Relaxed structures: ScOBr on PtSe2

In the stack, the two sheets are strained by up to about 3% to share a cell.

The stack (Br20O20Pt12Sc20Se24), relaxed in r2SCAN+rVV10:
96
Lattice="7.2412 0 0 0 19.4597 0 0 0 25.9594" pbc="T T F"
Se 0.001 2.138 6.995
Se 3.621 2.138 6.995
Se 1.81 5.381 6.992
Se 5.43 5.381 6.992
Se 0.001 8.626 6.994
Se 3.621 8.626 6.994
Se 1.81 11.87 6.996
Se 5.431 11.87 6.996
Se 0.001 15.112 6.998
Se 3.621 15.112 6.998
Se 1.81 18.354 6.997
Se 5.431 18.354 6.997
Pt -0.001 0 8.326
Pt 3.62 0 8.326
Pt 1.811 3.245 8.323
Pt 5.432 3.245 8.323
Pt -0.001 6.485 8.319
Pt 3.62 6.485 8.319
Pt 1.811 9.731 8.325
Pt 5.431 9.731 8.325
Pt 0 12.972 8.328
Pt 3.62 12.972 8.328
Pt 1.81 16.216 8.33
Pt 5.431 16.216 8.33
Se 1.807 7.589 9.643
Se 5.428 7.589 9.643
Se 1.808 1.112 9.651
Se 5.429 1.112 9.651
Se 0.003 4.348 9.656
Se 3.624 4.348 9.656
Se 0.002 10.831 9.661
Se 3.623 10.831 9.661
Se 1.809 14.076 9.66
Se 5.43 14.076 9.66
Se 0.001 17.32 9.665
Se 3.622 17.32 9.665
Br 2.118 11.848 13.149
Br 5.739 11.848 13.149
Br 2.122 0.163 13.16
Br 5.743 0.163 13.16
Br 2.117 4.06 13.151
Br 5.738 4.06 13.151
Br 2.124 7.958 13.168
Br 5.745 7.958 13.168
Br 2.12 15.741 13.15
Br 5.741 15.741 13.15
Sc 0.31 0.169 15.118
Sc 3.93 0.169 15.118
Sc 0.31 4.062 15.116
Sc 3.93 4.062 15.116
Sc 0.31 7.954 15.121
Sc 3.93 7.954 15.121
Sc 0.309 11.846 15.115
Sc 3.93 11.846 15.115
Sc 0.309 15.738 15.115
Sc 3.93 15.738 15.115
O 0.31 2.116 15.794
O 3.931 2.116 15.794
O 0.31 6.007 15.794
O 3.931 6.007 15.794
O 0.311 9.901 15.794
O 3.931 9.901 15.794
O 0.31 13.792 15.793
O 3.931 13.792 15.793
O 0.311 17.683 15.795
O 3.931 17.683 15.795
O 2.121 0.17 16.314
O 5.742 0.17 16.314
O 2.12 4.062 16.312
O 5.741 4.062 16.312
O 2.121 7.953 16.316
O 5.742 7.953 16.316
O 2.12 11.846 16.311
O 5.741 11.846 16.311
O 2.12 15.738 16.312
O 5.741 15.738 16.312
Sc 2.12 2.116 16.991
Sc 5.74 2.116 16.991
Sc 2.12 6.008 16.991
Sc 5.74 6.008 16.991
Sc 2.12 9.9 16.99
Sc 5.741 9.9 16.99
Sc 2.12 13.792 16.99
Sc 5.741 13.792 16.99
Sc 2.12 17.683 16.99
Sc 5.74 17.683 16.99
Br 0.31 2.116 18.952
Br 3.931 2.116 18.952
Br 0.31 6.008 18.952
Br 3.931 6.008 18.952
Br 0.31 9.9 18.951
Br 3.93 9.9 18.951
Br 0.31 13.791 18.951
Br 3.931 13.791 18.951
Br 0.31 17.684 18.952
Br 3.93 17.684 18.952
